Li4RaSb2 (R-3m)

The starting structure is a guess, made by putting other elements into another crystal's structure, with its cell estimated from like compounds, by learned potentials and a fit to DFT's volumes.

Structure relaxed by HSE06 in our DFT code. Also run on that structure: LDA+SOC (VASP). Relaxed separately: r2SCAN (our DFT code) and the machine-learned potential PET-MAD-S 1.6.

Computing times, on virtual CPUs of a shared Intel Xeon server
Method | k-points | One run
HSE06 (our DFT code) | 3×3×3 | 67 s on 1 CPU
r2SCAN (our DFT code) | 6×6×6 | 90 s on 1 CPU
LDA+SOC (VASP) | 6×6×6 | not given
revTPSS (VASP) | 6×6×6 | not given
HSEsol (our DFT code) | 3×3×3 | 85 s on 1 CPU
PET-MAD-S 1.6 | n/a | under 1 s on 1 CPU
One run is the wall time to compute the 7-atom cell from scratch, at fixed geometry with those k-points, plus any analysis of its bands, orbitals and charges, which differs between methods. Semilocal runs correct the energies, forces and stresses of HSE06 (our DFT code) and HSEsol (our DFT code) for a coarse k-mesh, and a single run's time leaves them out.

The HSE06 k-mesh is coarse, which can put its gap about 0.05 eV off.

The crystal is trigonal (R-3m). Its primitive cell in extended XYZ format, in Å:
7
Lattice="2.3946 -4.1476 0 -2.3946 -4.1476 0 2.3946 1.3825 -8.9668" pbc="T T T"
Li 0 -2.765 -5.272
Li 2.395 -4.148 -3.695
Li 2.395 -1.383 -6.191
Li 0 -5.53 -2.775
Sb 0 -2.765 -2.454
Sb 2.395 -4.148 -6.512
Ra 0 0 0

Property | Method and value
Band gap (eV) | HSE06 gives 1.02, r2SCAN gives 0.88, LDA+SOC gives 0.26
Formation energy (eV/atom) | HSE06 gives −0.856, r2SCAN gives −0.888, PET-MAD-S 1.6 gives −0.856
Volume per atom (Å³) | HSE06 gives 25.44, r2SCAN gives 25.80, PET-MAD-S 1.6 gives 25.92
Bulk modulus (GPa) | PET-MAD-S 1.6 gives 28
Harmonic-mean electron mass (m_e) | r2SCAN gives 0.365
Harmonic-mean hole mass (m_e) | r2SCAN gives 0.37
Shear modulus (GPa) | PET-MAD-S 1.6 gives 20
Debye temperature from elasticity (K) | PET-MAD-S 1.6 gives 231
Highest TO phonon at Γ (cm⁻¹) | HSE06 gives 361, r2SCAN gives 358, PET-MAD-S 1.6 gives 359

In HSE06 the gap is indirect.

At 0 K, HSE06 finds no imaginary vibration at the zone centre.